Relaxed structures: amorphous SiO2/HfO2 with an oxide layer of 50% Al and 50% Be

Each slab has the added oxide between SiO2 below and HfO2 above. Learned potentials melted, quenched and relaxed it. DFT then relaxed only its middle, for up to 12 steps.

A slab (Al4Be4Hf24O106Si24), relaxed in r2SCAN:
162
Lattice="10.5 0 0 0 10.5 0 0 0 28" pbc="T T F"
O 6.88 1.986 5.342
O 9.453 3.037 5.331
O 0.9 5.006 5.435
O 8.8 5.603 5.556
O 7.811 8.13 5.577
O 8.746 0.333 5.715
O 3.539 5.602 5.733
O 6.226 5.941 5.835
Si 8.409 1.913 5.918
O 1.839 7.519 5.946
O 4.389 0.881 5.994
O 4.967 3.49 6.041
Si 9.922 4.499 5.952
Si 2.026 5.938 6.199
Si 7.684 6.596 6.178
O 2.057 10.131 6.246
Si 5.539 1.998 6.265
O 10.185 8.838 6.264
Si 8.664 9.329 6.325
Si 4.941 5.082 6.351
Si 1.22 8.806 6.688
Si 3.386 0.126 7.036
O 8.416 2.32 7.489
O 10.035 4.465 7.58
O 3.985 9.291 7.721
O 5.978 1.661 7.81
O 1.813 5.718 7.8
O 7.998 6.759 7.793
O 8.048 9.364 7.845
O 4.933 5.23 7.955
O 3.024 1.074 8.279
O 1.264 8.725 8.31
O 1.68 3.224 8.377
Si 0.859 4.606 8.494
O 5.887 7.891 8.504
Si 7.259 2.281 8.604
Si 7.469 8.053 8.645
Si 4.512 8.521 9.023
Si 2.779 2.348 9.194
O 6.671 3.71 9.203
O 4.134 3.164 9.319
Si 5.181 4.352 9.278
O 8.133 1.718 9.828
O 3.627 7.373 9.765
Si 0.635 9.118 9.752
O 9.788 10.061 9.854
O 0.512 4.965 9.994
O 8.036 7.501 10.068
O 4.651 9.611 10.22
O 7.139 10 10.242
O 0.446 7.661 10.371
Si 8.51 0.316 10.503
O 1.699 9.945 10.605
O 2.46 1.901 10.71
O 4.816 5.227 10.655
Si 0.646 6.208 11.005
Si 3.744 6.473 11.112
Si 5.801 10.158 11.19
O 2.203 6.103 11.549
Si 1.871 0.697 11.602
Si 8.478 7.108 11.577
O 5.478 1.09 11.777
O 9.752 6.077 11.861
O 8.536 0.693 12.129
O 0.515 1.367 12.182
O 8.973 8.518 12.172
O 7.133 6.565 12.36
O 4.573 6.931 12.436
O 6.209 9.175 12.404
O 6.818 3.446 12.647
O 2.687 0.037 12.828
Hf 5.765 4.996 12.942
Be 5.923 7.726 12.924
Al 5.59 2.252 13.041
Si 9.711 1.378 13.106
O 4.267 3.523 13.173
Hf 8.006 9.293 13.681
O 9.457 2.74 13.874
O 9.753 0.115 14.142
O 6.522 8.053 14.446
Si 2.88 10.466 14.448
O 5.46 1.908 14.787
O 4.228 9.723 14.818
O 2.713 1.488 14.935
O 5.715 5.07 14.89
O 9.368 8.141 14.878
O 7.157 0.11 14.998
Hf 3.737 3.185 15.185
O 1.738 9.443 15.168
Al 10.481 9.473 15.176
Al 9.164 3.734 15.265
O 2.579 4.842 15.324
O 8.541 5.421 15.327
Al 5.79 9.356 15.355
Be 9.456 6.691 15.473
O 7.882 3.069 16.338
Hf 6.507 1.395 16.546
O 10.437 3.653 16.542
Hf 6.712 4.996 16.6
O 0.022 6.595 16.674
O 5.335 3.294 16.801
O 10.413 9.903 16.845
Hf 1.655 4.952 17.027
O 6.072 9.797 17.023
O 2.68 3.038 17.132
O 6.039 6.874 17.104
O 2.761 7.161 17.279
Hf 1.756 8.852 17.359
Be 6.523 8.433 17.829
O 8.039 1.227 17.984
O 8.238 5.063 18.113
O 3.057 9.964 18.083
Hf 9.406 3.165 18.218
O 8.162 8.37 18.209
Hf 4.133 3.287 18.426
Hf 4.413 6.657 18.376
Hf 9.411 6.675 18.393
Hf 9.263 10.235 18.421
O 3.033 5.051 18.544
O 5.071 1.339 18.695
O 10.457 1.472 18.841
O 0.192 4.873 18.832
O 5.515 4.898 18.784
O 0.34 8.396 18.852
Be 4.29 10.421 18.869
O 5.373 8.398 18.956
O 4.248 3.178 20.492
O 9.497 3.173 20.483
O 4.248 6.678 20.491
O 9.495 6.676 20.484
O 4.249 10.18 20.491
O 9.498 10.178 20.488
O 1.528 3.179 20.679
O 6.777 3.18 20.685
O 1.527 6.677 20.683
O 6.777 6.681 20.691
O 1.528 10.177 20.682
O 6.778 10.182 20.686
Hf 0.413 1.427 20.965
Hf 5.662 1.431 20.975
Hf 0.415 4.926 20.965
Hf 5.665 4.93 20.976
Hf 0.415 8.427 20.967
Hf 5.666 8.432 20.974
Hf 2.998 3.177 22.074
Hf 8.253 3.178 22.072
Hf 3.001 6.677 22.075
Hf 8.255 6.678 22.075
Hf 3.001 10.177 22.074
Hf 8.252 10.18 22.074
O 9.55 1.428 22.444
O 4.299 4.929 22.45
O 9.551 4.926 22.44
O 4.299 8.427 22.447
O 9.551 8.423 22.443
O 1.856 1.43 22.49
O 4.298 1.428 22.451
O 7.107 1.431 22.499
O 1.856 4.927 22.496
O 7.109 4.929 22.501
O 1.856 8.428 22.497
O 7.109 8.434 22.501

A slab (Al4Be4Hf24O106Si24), relaxed in r2SCAN:
162
Lattice="10.5 0 0 0 10.5 0 0 0 29" pbc="T T F"
O 8.882 0.385 5.417
O 0.942 1.291 5.511
O 3.593 0.827 5.644
O 0.524 9.231 5.64
O 6.196 0.616 5.729
O 0.556 6.672 5.871
Si 10.387 0.167 5.997
O 7.774 2.646 6.21
O 2.601 3.229 6.152
Si 7.65 1.052 6.263
Si 2.325 1.642 6.253
O 9.667 4.363 6.368
O 2.803 8.039 6.376
Si 1.197 8.036 6.492
Si 4.857 0.524 6.628
O 7.023 5.058 6.633
O 5.389 7.23 6.559
Si 0.125 5.529 6.938
Si 8.195 3.984 6.989
O 4.294 5.002 6.964
Si 5.708 5.776 7.221
Si 4.173 8.086 7.237
O 4.696 9.592 7.329
Si 2.924 4.26 7.367
O 10.269 0.291 7.607
O 1.544 5.079 7.598
O 7.701 0.554 7.815
O 2.305 1.253 7.856
O 4.858 1.587 7.886
O 9.619 6.216 8.032
O 0.794 8.129 8.09
O 8.791 8.791 8.512
Si 8.999 10.402 8.517
O 8.339 3.732 8.586
O 3.883 7.493 8.73
Si 3.509 1.893 8.763
O 3.242 3.494 8.773
O 5.988 5.991 8.808
Si 9.894 7.629 8.768
Si 5.027 6.931 9.765
O 9.372 0.09 10.081
Si 8.263 3.758 10.204
O 3.327 1.553 10.326
O 10.287 7.366 10.29
O 9.737 4.384 10.58
O 5.604 8.227 10.584
O 6.916 4.534 10.678
O 4.611 5.875 10.914
O 8.195 2.393 11.045
O 1.787 3.646 11.434
Si 5.532 4.673 11.527
Si 3.125 2.623 11.581
O 4.546 3.416 11.587
Si 9.907 10.32 11.562
Si 0.425 7.383 11.749
O 0.785 0.544 11.826
Si 0.319 4.272 11.773
O 1.903 7.933 12.015
Si 5.684 8.451 12.209
O 0.431 5.846 12.284
O 9.945 8.714 12.293
O 8.812 0.323 12.66
Al 8.687 2.123 12.666
O 6.918 7.507 12.71
O 5.989 9.969 12.682
O 2.991 1.81 12.941
O 10.101 3.277 12.934
O 6.047 5.019 13.019
O 4.33 7.946 12.957
Si 2.806 8.333 13.343
Al 1.606 0.735 13.399
Si 6.947 6.185 13.665
O 2.617 9.842 13.746
O 8.526 5.742 13.753
Al 9.468 9.272 14.04
O 7.616 2.109 14.074
Hf 6.526 0.404 14.313
O 0.184 10.486 14.444
Be 0.185 3.344 14.488
O 2.271 7.406 14.611
O 1.327 2.152 14.705
O 10.109 7.65 14.732
O 3.633 4.141 14.78
O 0.42 5.001 14.863
Si 9.623 6.073 14.909
O 7.999 9.578 15.018
O 4.945 1.113 15.122
O 6.417 6.531 15.116
Hf 3.372 2.328 15.523
Be 8.046 2.813 15.47
O 9.62 2.929 15.615
Hf 2.606 5.584 15.604
Al 1.092 8.178 16.059
Hf 0.204 1.07 16.225
O 6.979 3.213 16.427
O 8.983 5.747 16.37
Be 8.681 9.608 16.521
O 1.884 3.943 16.717
O 10.376 9.385 16.689
O 1.021 6.537 16.878
O 2.481 8.938 16.903
O 8.721 0.687 16.968
O 2.037 1.139 16.986
Hf 6.738 7.113 16.955
O 5.364 8.405 17.035
O 3.544 6.487 17.075
Hf 10.488 4.542 17.198
O 4.153 2.888 17.338
Be 3.881 8.133 17.334
O 8.271 8.331 17.472
Hf 5.968 3.672 17.973
O 10.494 2.627 18.066
O 6.444 5.565 18.149
Hf 2.449 3.106 18.625
Hf 2.132 9.991 18.678
Hf 8.954 1.497 18.828
Hf 2.216 6.52 18.782
O 0.915 4.912 18.93
Hf 9.567 8.88 18.938
O 0.154 0.132 18.991
O 3.51 4.789 19.037
O 3.5 8.321 18.99
O 7.48 2.858 19.096
O 3.134 1.237 19.185
O 0.9 8.12 19.161
O 7.993 10.205 19.372
O 5.219 3.082 20.183
O 5.251 6.601 20.379
O 5.226 10.088 20.368
O 8.69 8.115 20.681
O 8.524 4.905 20.845
Hf 4.213 1.299 20.93
O 8.7 1.508 20.86
O 2.757 3.1 20.886
O 2.76 6.551 20.88
Hf 4.264 8.342 20.93
O 2.714 9.989 20.898
Hf 4.26 4.854 20.96
Hf 7.138 3.071 21.192
Hf 7.137 6.574 21.192
Hf 7.138 10.072 21.195
O 6.248 1.321 21.817
O 0.223 3.062 21.849
O 6.249 4.822 21.81
O 6.247 8.322 21.819
O 0.222 6.567 21.851
O 0.222 10.066 21.86
Hf 9.66 1.319 22.565
Hf 9.661 4.82 22.552
Hf 9.66 8.32 22.561
O 3.3 1.318 22.738
O 3.302 4.822 22.737
O 3.304 8.32 22.748
Hf 1.974 3.067 22.785
Hf 1.974 6.568 22.787
Hf 1.975 10.065 22.791
O 8.446 3.069 22.912
O 8.444 6.564 22.907
O 8.443 10.066 22.918
O 0.934 1.32 23.634
O 0.935 4.815 23.625
O 0.933 8.314 23.632

A slab (Al4Be4Hf24O106Si24), relaxed in r2SCAN:
162
Lattice="10.5 0 0 0 10.5 0 0 0 28" pbc="T T F"
O 8.595 2.858 5.27
O 0.786 3.398 5.446
O 10.207 0.818 5.535
O 5.875 2.416 5.591
O 2.65 5.409 5.609
O 3.262 2.797 5.745
O 3.583 8.041 5.818
O 1.741 9.798 5.81
Si 10.053 2.413 5.872
O 4.184 0.282 6.03
Si 2.167 3.931 6.15
Si 7.246 3.088 6.171
O 9.866 8.601 6.229
Si 4.482 1.883 6.276
Si 0.245 10.005 6.345
O 5.073 6.066 6.383
Si 3.532 6.531 6.422
O 7.477 7.368 6.42
Si 3.209 9.513 6.406
O 7.181 4.684 6.454
Si 6.567 6.095 6.957
Si 8.673 8.107 7.253
O 10.048 2.59 7.482
O 7.49 2.323 7.58
O 2.063 4.099 7.784
O 4.572 2.184 7.865
O 2.935 6.519 7.943
O 0.291 10.341 7.935
O 3.147 9.309 8.008
O 8.343 9.506 8.047
Si 8.811 2.454 8.502
O 8.938 7.068 8.522
O 6.499 6.269 8.578
Si 2.335 5.307 8.855
Si 9.527 10.202 8.944
O 5.016 0.12 9.385
O 8.96 1.106 9.387
Si 4.872 1.711 9.359
O 4.893 8.074 9.407
Si 3.987 9.381 9.374
O 8.857 3.546 9.693
O 0.977 5.633 9.654
Si 6.113 7.147 9.859
O 3.406 4.78 9.974
Si 8.967 7.747 10.035
O 6.148 2.402 10.091
O 9.789 9.165 10.138
O 3.633 2.174 10.294
O 7.404 7.985 10.365
O 2.993 9.52 10.665
Si 3.46 3.587 11.064
O 9.719 6.867 11.114
Si 0.386 5.754 11.182
O 5.615 6.326 11.163
Si 9.09 3.318 11.309
Si 6.178 2.714 11.689
O 9.832 2.013 11.848
O 10.046 4.515 11.773
O 2.204 3.384 12.009
O 7.583 3.433 12.001
O 4.882 3.789 12.024
O 1.579 6.077 12.16
Si 3.346 9.291 12.232
O 4.771 8.58 12.268
O 5.792 1.464 12.616
Si 5.402 7.131 12.562
O 2.2 8.433 13.021
O 3.456 0.122 13.187
Be 0.731 9.107 13.169
O 6.795 7.378 13.271
O 0.871 0.132 13.367
Be 4.451 1.302 13.353
Al 10.19 1.428 13.426
O 4.261 6.305 13.435
Al 2.382 6.456 13.627
Al 2.143 3.219 13.715
O 10.057 8.433 13.773
O 8.631 1.198 14.121
O 3.717 2.447 14.135
Be 2.199 0.036 14.193
Hf 4.695 4.292 14.354
O 2.73 4.738 14.381
O 0.764 2.517 14.566
Al 7.487 6.691 14.64
O 9.105 6.163 14.735
Si 7.221 1.112 14.794
O 6.41 10.19 14.782
Si 10.239 7.281 14.851
O 6.316 2.51 14.987
O 1.262 6.8 14.96
O 6.216 5.514 15.056
O 2.19 10.121 15.656
O 7.282 7.593 16.266
O 9.956 8.025 16.388
O 7.574 1.016 16.487
O 4.528 4.17 16.497
O 9.587 3.945 16.56
Hf 6.109 9.475 16.615
Hf 0.588 2.751 16.686
O 4.776 7.859 16.674
O 4.952 0.723 16.793
O 10.398 0.766 16.81
Hf 0.918 9.411 16.931
Hf 5.99 6.048 17.022
Hf 6.159 2.481 17.069
O 6.958 4.29 17.154
O 1.604 4.66 17.455
O 2.407 2.281 17.649
O 1.749 7.366 17.604
Be 0.929 6.047 17.684
O 7.582 9.504 18.046
Hf 3.367 4.098 18.131
Hf 8.719 7.782 18.062
Hf 3.589 0.739 18.207
Hf 8.841 0.773 18.156
Hf 8.636 4.261 18.227
Hf 3.517 7.928 18.245
O 7.468 6.239 18.45
O 2.325 9.696 18.354
O 7.585 2.382 18.547
O 4.463 5.979 18.542
O 10.088 6.049 18.545
O 4.754 2.545 18.677
O 10.126 2.548 18.657
O 10.048 9.449 18.655
O 4.857 9.512 18.675
O 3.644 0.768 20.312
O 8.895 0.773 20.306
O 3.64 4.271 20.31
O 8.889 4.273 20.308
O 3.643 7.771 20.313
O 8.892 7.765 20.31
O 0.92 0.766 20.509
O 6.172 0.768 20.499
O 0.918 4.268 20.513
O 6.168 4.268 20.5
O 0.92 7.761 20.511
O 6.169 7.768 20.501
Hf 5.054 2.517 20.791
Hf 10.305 2.517 20.794
Hf 5.053 6.018 20.79
Hf 10.304 6.015 20.8
Hf 5.053 9.518 20.794
Hf 10.307 9.515 20.793
Hf 2.391 0.765 21.898
Hf 7.641 0.768 21.89
Hf 2.392 4.265 21.899
Hf 7.638 4.267 21.891
Hf 2.391 7.764 21.9
Hf 7.639 7.766 21.892
O 1.243 2.516 22.325
O 3.684 2.517 22.264
O 6.491 2.517 22.317
O 8.932 2.52 22.263
O 1.244 6.015 22.331
O 3.687 6.018 22.267
O 6.492 6.018 22.316
O 8.933 6.016 22.271
O 1.242 9.514 22.323
O 3.685 9.52 22.27
O 6.492 9.518 22.318
O 8.933 9.52 22.26

A slab (Al4Be4Hf24O106Si24), relaxed in r2SCAN:
162
Lattice="10.5 0 0 0 10.5 0 0 0 28" pbc="T T F"
O 8.186 3.61 5.246
O 2.804 2.815 5.265
O 5.684 2.677 5.412
O 4.209 0.537 5.476
O 9.304 6.249 5.503
O 7.726 0.898 5.63
O 0.268 4.088 5.586
O 0.856 7.983 5.688
Si 4.201 2.12 5.838
Si 7.235 2.443 5.921
Si 9.264 4.665 5.92
O 8.827 8.846 5.929
O 6.186 9.282 5.909
O 3.549 8.567 5.996
Si 1.425 3.113 6.157
Si 9.853 7.605 6.239
Si 4.667 9.713 6.297
Si 7.643 9.903 6.322
O 0.707 1.694 6.551
Si 2.077 8.446 6.671
O 1.689 9.894 7.276
O 4.124 2.274 7.444
O 7.365 2.613 7.543
O 1.978 3.761 7.542
O 8.797 4.752 7.474
Si 0.971 0.713 7.833
O 2.145 7.383 7.904
O 10.065 7.369 7.865
O 4.688 10.034 7.885
O 7.71 10.076 7.932
Si 2.926 2.761 8.411
Si 7.881 3.848 8.461
O 5.439 7.442 8.493
O 10.11 0.345 8.596
O 6.619 4.883 8.666
O 1.993 1.491 8.841
Si 0.854 7.152 8.868
Si 5.001 8.922 9.086
Si 8.664 10.431 9.172
O 0.733 5.632 9.419
Si 6.085 6.216 9.392
O 3.59 3.503 9.662
O 8.503 3.482 9.895
O 7.969 1.03 10.147
O 0.845 8.131 10.15
O 3.721 8.792 10.065
O 8.787 9.091 10.061
O 6.201 9.315 10.122
O 7.286 6.898 10.26
O 4.949 5.722 10.403
Si 7.448 8.446 10.698
Si 3.898 4.589 10.821
Si 1.02 5.106 10.935
Si 8.097 2.379 11.026
O 0.686 3.587 11.156
O 2.581 5.385 11.218
Si 3.335 9.172 11.588
O 2.638 0.094 11.703
Si 0.827 7.759 11.737
Be 0.338 2.365 11.89
O 6.835 2.906 11.861
O 0.327 6.221 11.935
O 9.265 2.111 12.127
O 4.415 3.844 12.131
O 2.343 8.038 12.251
O 7.619 8.542 12.304
O 10.283 8.7 12.521
O 4.649 9.268 12.585
O 0.832 1.359 12.947
O 4.981 1.464 12.877
Si 5.542 2.978 12.855
Be 2.134 0.599 13.022
Si 8.885 8.638 13.306
Si 4.662 0.058 13.563
Al 9.712 1.292 13.72
O 8.835 10.166 13.993
O 3.161 0.185 14.293
O 5.75 3.62 14.33
O 8.744 7.531 14.444
O 8.159 2.079 14.704
O 5.852 10.381 14.656
O 3.681 5.666 14.854
O 1.089 7.898 15.07
O 10.422 1.772 15.275
O 9.556 4.598 15.311
Al 2.599 6.967 15.297
Be 9.253 3.017 15.448
Al 8.552 6.066 15.355
Hf 7.535 0.37 15.462
Be 3.021 9.913 15.699
Hf 5.121 4.811 15.81
O 3.591 8.387 15.785
O 6.894 5.907 15.944
O 1.58 10.161 16.635
O 1.679 6.201 16.748
Hf 0.34 8.293 16.783
O 9.404 9.986 16.819
O 4.273 3.068 16.914
O 9.381 6.596 16.938
O 6.814 9.629 16.933
O 4.153 10.439 16.94
O 1.348 3.077 17.015
O 9.283 2.951 17.096
Hf 0.213 1.285 17.174
Hf 0.191 4.726 17.241
O 4.532 6.422 17.236
Hf 5.181 8.35 17.16
Al 4.98 1.505 17.382
O 6.747 1.662 17.367
O 6.859 4.593 18.333
O 1.64 8.254 18.362
Hf 7.915 2.959 18.504
Hf 2.789 3.129 18.49
Hf 7.914 6.281 18.453
Hf 2.891 6.381 18.476
O 6.795 7.896 18.543
Hf 8.163 9.664 18.48
Hf 2.706 10.06 18.468
O 1.607 1.236 18.719
O 1.553 4.815 18.798
O 9.181 1.092 18.89
O 9.379 4.726 18.912
O 9.382 8.208 18.931
O 4.121 8.421 18.87
O 4.192 1.344 18.97
O 4.012 4.699 19.04
O 2.922 2.962 20.59
O 8.173 2.97 20.593
O 2.928 6.467 20.589
O 8.176 6.466 20.595
O 2.926 9.973 20.593
O 8.177 9.966 20.594
O 0.201 2.967 20.79
O 5.451 2.965 20.787
O 0.203 6.465 20.783
O 5.454 6.468 20.791
O 0.203 9.966 20.791
O 5.455 9.967 20.784
Hf 4.336 1.215 21.077
Hf 9.589 1.216 21.078
Hf 4.34 4.716 21.073
Hf 9.587 4.716 21.078
Hf 4.341 8.218 21.075
Hf 9.589 8.215 21.078
Hf 1.674 2.965 22.177
Hf 6.922 2.965 22.177
Hf 1.675 6.465 22.172
Hf 6.926 6.465 22.18
Hf 1.675 9.966 22.179
Hf 6.924 9.966 22.177
O 8.216 1.218 22.548
O 2.969 4.715 22.543
O 2.969 8.218 22.545
O 0.526 1.217 22.605
O 2.968 1.218 22.553
O 5.775 1.215 22.604
O 0.528 4.719 22.603
O 5.777 4.716 22.602
O 8.219 4.718 22.553
O 0.528 8.213 22.604
O 5.778 8.22 22.605
O 8.219 8.216 22.551

A slab (Al4Be4Hf24O106Si24), relaxed in r2SCAN:
162
Lattice="10.5 0 0 0 10.5 0 0 0 28" pbc="T T F"
O 7.322 1.73 5.279
O 6.641 9.567 5.359
O 9.236 10.458 5.388
O 7.495 7.1 5.545
O 0.609 8.67 5.504
O 7.77 4.581 5.597
O 1.306 0.767 5.748
Si 7.697 0.242 5.832
O 10.034 6.24 5.811
O 4.83 7.526 5.947
O 2.22 6.694 6.005
Si 0.179 10.134 6.043
Si 6.352 8.117 6.091
O 3.028 2.708 6.218
Si 7.357 3.101 6.186
Si 8.454 5.959 6.187
O 4.219 4.967 6.307
Si 0.727 7.261 6.305
Si 3.73 6.478 6.571
O 5.844 3.1 6.803
Si 1.938 1.7 6.92
Si 4.263 3.494 6.974
O 8.655 2.882 7.114
O 7.672 0.173 7.466
O 0.671 2.4 7.721
O 6.643 8.289 7.674
O 0.143 10.117 7.673
O 8.443 6.073 7.821
O 0.541 7.594 7.905
O 2.887 0.908 8.006
O 3.634 6.554 8.169
Si 9.725 2.888 8.302
Si 7.491 9.409 8.475
O 3.903 3.24 8.566
Si 0.024 8.908 8.753
O 10.012 4.357 8.937
O 8.918 8.793 8.911
Si 3.655 1.749 9.165
O 5.028 0.942 9.263
Si 8.859 5.413 9.26
O 9.055 2.116 9.589
Si 3.404 6.793 9.713
O 6.896 9.84 9.9
O 7.763 4.406 10.027
O 1.937 6.287 10.128
O 9.639 6.543 10.147
O 3.67 8.366 10.096
O 0.77 9.218 10.135
Si 5.968 0.506 10.483
O 4.606 6.006 10.529
O 2.981 1.855 10.63
Si 8.069 2.874 10.672
O 6.761 1.865 10.9
Si 0.53 6.264 10.972
O 0.279 4.857 11.63
Si 3.906 9.037 11.557
O 5.021 10.204 11.575
Si 0.951 9.056 11.75
Si 5.318 6.445 11.892
O 6.884 6.719 11.928
O 0.762 7.468 12.066
O 2.478 9.525 12.133
Si 2.908 2.33 12.187
O 8.64 3.012 12.165
O 2.827 4.036 12.261
O 4.388 7.73 12.494
O 10.432 9.931 12.615
O 1.397 2.166 12.756
Al 1.027 3.878 12.766
O 4.183 1.938 13.052
O 5.112 5.365 13.102
O 8.578 8.229 13.08
Be 3.661 4.844 13.184
O 8.103 0.449 13.376
Si 7.471 7.144 13.427
Si 9.11 9.707 13.544
Al 8.076 2.174 13.581
O 6.499 2.937 14.17
Be 4.988 2.389 14.252
O 0.651 4.647 14.323
O 6.245 7.792 14.253
O 7.832 5.81 14.361
O 3.165 5.417 14.508
O 9.104 2.79 14.925
Al 6.717 4.529 14.915
Hf 4.595 6.988 14.912
Be 10.148 3.859 15.121
O 9.432 9.497 15.102
O 4.204 2.855 15.534
O 2.753 7.723 15.639
Be 3.753 4.322 15.679
Hf 1.569 5.947 15.749
O 5.265 5.219 15.866
O 10.442 7.111 16.35
O 7.52 4.281 16.521
O 2.344 0.628 16.607
O 7.5 0.9 16.587
O 2.464 4.291 16.591
O 10.218 4.353 16.634
O 5.058 8.049 16.554
O 4.75 0.573 16.72
O 7.836 7.799 16.811
O 10.003 0.889 16.853
Hf 3.513 9.426 16.95
Hf 8.645 9.738 16.865
Al 3.52 1.999 16.978
Hf 8.707 2.506 17.02
Hf 8.698 6.022 16.956
O 1.794 6.108 17.936
Hf 0.948 0.671 18.123
Hf 6.112 0.862 18.149
Hf 5.935 4.409 18.143
Hf 1.09 4.116 18.222
Hf 0.645 7.683 18.216
Hf 6.176 7.774 18.199
O 1.92 9.249 18.176
O 2.094 2.394 18.256
O 4.658 2.609 18.388
O 7.207 2.63 18.417
O 7.236 5.962 18.388
O 7.124 9.609 18.379
O 9.894 9.423 18.523
O 10.024 2.66 18.632
O 4.756 5.986 18.639
O 9.805 6.079 18.662
O 4.583 9.415 18.665
O 0.57 0.766 20.277
O 5.819 0.767 20.267
O 0.569 4.265 20.273
O 5.817 4.269 20.267
O 0.571 7.77 20.272
O 5.819 7.766 20.265
O 3.292 0.77 20.459
O 8.544 0.767 20.467
O 3.288 4.267 20.458
O 8.543 4.269 20.466
O 3.292 7.768 20.466
O 8.541 7.771 20.461
Hf 4.408 2.519 20.746
Hf 4.405 6.017 20.748
Hf 4.408 9.52 20.746
Hf 9.66 2.518 20.758
Hf 9.656 6.021 20.752
Hf 9.66 9.518 20.757
Hf 1.826 0.767 21.858
Hf 7.072 0.766 21.853
Hf 1.822 4.266 21.856
Hf 7.069 4.267 21.853
Hf 1.822 7.767 21.857
Hf 7.069 7.767 21.851
O 0.527 2.519 22.234
O 5.776 2.52 22.22
O 0.524 6.022 22.225
O 5.771 6.018 22.223
O 0.53 9.517 22.232
O 5.776 9.519 22.221
O 2.971 2.518 22.275
O 8.216 2.518 22.279
O 2.966 6.014 22.277
O 8.214 6.02 22.276
O 2.972 9.521 22.276
O 8.218 9.515 22.279

A slab (Al4Be4Hf24O106Si24), relaxed in r2SCAN:
162
Lattice="10.5 0 0 0 10.5 0 0 0 28" pbc="T T F"
O 2.17 0.05 5.242
O 9.89 1.242 5.201
O 4.675 0.869 5.267
O 7.197 1.579 5.444
O 4.207 8.718 5.603
O 5.341 3.475 5.722
Si 0.76 0.581 5.894
Si 3.661 10.243 5.872
Si 5.706 1.906 5.987
O 4.379 6.017 5.981
O 2.787 3.875 6.083
Si 8.631 1.666 6.194
Si 4.265 4.461 6.436
Si 4.683 7.5 6.594
O 0.191 9.733 6.601
O 1.183 1.843 6.82
O 8.65 3.185 6.783
O 0.354 4.46 6.752
O 6.298 7.531 6.855
Si 1.56 3.396 7.031
O 8.454 5.859 7.158
O 8.646 0.603 7.437
Si 9.352 4.511 7.387
O 3.704 10.429 7.497
O 5.608 1.663 7.604
Si 7.62 7.162 7.742
O 8.622 8.437 7.739
Si 9.533 9.768 7.743
O 3.813 7.754 7.95
O 4.452 4.374 8.06
Si 4.726 0.668 8.527
O 2.054 3.38 8.576
O 9.582 4.357 8.983
Si 3.264 4.296 9.156
O 10.11 9.875 9.234
O 2.659 5.762 9.315
O 3.685 1.541 9.406
O 7.467 6.898 9.358
Si 3.331 7.218 9.392
O 5.515 10.278 9.62
O 2.039 8.096 9.865
Si 9.237 4.225 10.541
O 4.519 7.261 10.47
O 3.874 3.786 10.571
Be 10.089 9.375 10.616
Si 8.156 7.072 10.803
Si 3.628 2.209 10.873
O 7.796 3.584 10.987
O 3.349 9.889 11.14
O 10.482 3.495 11.195
O 9.187 5.795 11.186
Si 4.911 10.326 11.162
O 9.03 8.374 11.273
Si 2.207 8.78 11.3
O 2.198 2.132 11.58
O 4.802 1.393 11.671
O 0.814 9.574 11.685
O 7.054 6.916 11.95
Al 5.455 7.61 11.872
O 5.715 9.307 12.062
Si 0.866 2.722 12.3
O 2.452 7.77 12.507
Si 7.285 3.647 12.562
O 5.881 4.513 12.75
O 0.114 1.406 12.845
Be 9.018 5.753 12.93
Be 8.955 8.401 12.976
O 6.901 2.159 13.116
Al 1.116 0.056 13.176
O 8.462 4.421 13.334
O 4.773 6.891 13.398
O 1.192 3.718 13.521
O 2.731 0.395 13.7
O 9.493 7.041 13.669
O 8.58 9.646 13.723
Si 5.351 5.449 13.944
Al 3.054 7.333 14.043
Si 5.937 1.646 14.314
O 5.252 0.17 14.443
O 4.619 2.602 14.487
O 3.898 5.04 14.655
O 0.574 9.774 14.691
Si 3.705 10.352 14.834
O 3.441 8.744 15.043
O 1.655 7.11 15.124
Hf 9.265 0.145 15.217
O 6.373 5.47 15.174
Al 10.412 6.745 15.194
O 9.584 2.054 15.251
Hf 0.415 3.482 15.37
Si 3.854 3.615 15.457
O 6.868 1.767 15.625
O 10.059 5.16 15.726
O 2.434 3.322 16.07
Hf 1.548 8.976 16.323
O 3.152 0.227 16.359
O 10.321 7.781 16.691
O 8.19 9.903 16.785
O 4.814 3.666 16.868
Hf 6.312 5.433 17.146
O 5.136 7.167 17.103
O 0.373 0.146 17.164
O 5.608 0.056 17.408
O 0.349 3.022 17.392
O 7.698 6.832 17.434
Hf 6.471 2 17.523
Hf 6.593 8.728 17.615
O 7.511 3.886 17.712
Be 0.96 1.62 17.934
O 2.721 8.695 18.035
Hf 3.828 0.05 18.37
O 2.668 5.341 18.429
O 8.061 1.564 18.533
O 2.504 1.722 18.482
Hf 9.392 7.159 18.497
Hf 9.317 3.384 18.563
Hf 3.481 3.54 18.581
Hf 3.792 6.985 18.607
Hf 9.31 10.373 18.551
O 5.005 1.947 18.98
O 5.19 5.278 18.987
O 10 5.288 18.997
O 7.95 8.777 19.014
O 10.496 8.746 19.109
O 5.098 8.76 19.092
O 10.425 1.606 19.177
O 3.923 0.013 20.697
O 9.173 0.01 20.69
O 3.932 3.506 20.696
O 9.183 3.5 20.692
O 3.925 7.015 20.7
O 9.176 7.01 20.692
O 1.201 0.011 20.891
O 6.45 0.009 20.892
O 1.21 3.507 20.884
O 6.459 3.508 20.884
O 1.203 7.009 20.891
O 6.451 7.01 20.893
Hf 0.088 1.759 21.176
Hf 5.338 1.76 21.179
Hf 0.094 5.255 21.175
Hf 5.343 5.257 21.18
Hf 0.088 8.76 21.177
Hf 5.336 8.761 21.185
Hf 2.671 0.011 22.281
Hf 7.924 0.008 22.277
Hf 2.675 3.507 22.278
Hf 7.927 3.505 22.275
Hf 2.674 7.01 22.282
Hf 7.926 7.008 22.277
O 9.217 1.754 22.65
O 3.97 5.258 22.649
O 9.221 5.254 22.643
O 9.217 8.76 22.647
O 1.524 1.763 22.706
O 3.966 1.76 22.653
O 6.776 1.761 22.705
O 1.53 5.257 22.704
O 6.782 5.256 22.705
O 1.524 8.76 22.704
O 3.965 8.765 22.657
O 6.777 8.759 22.707
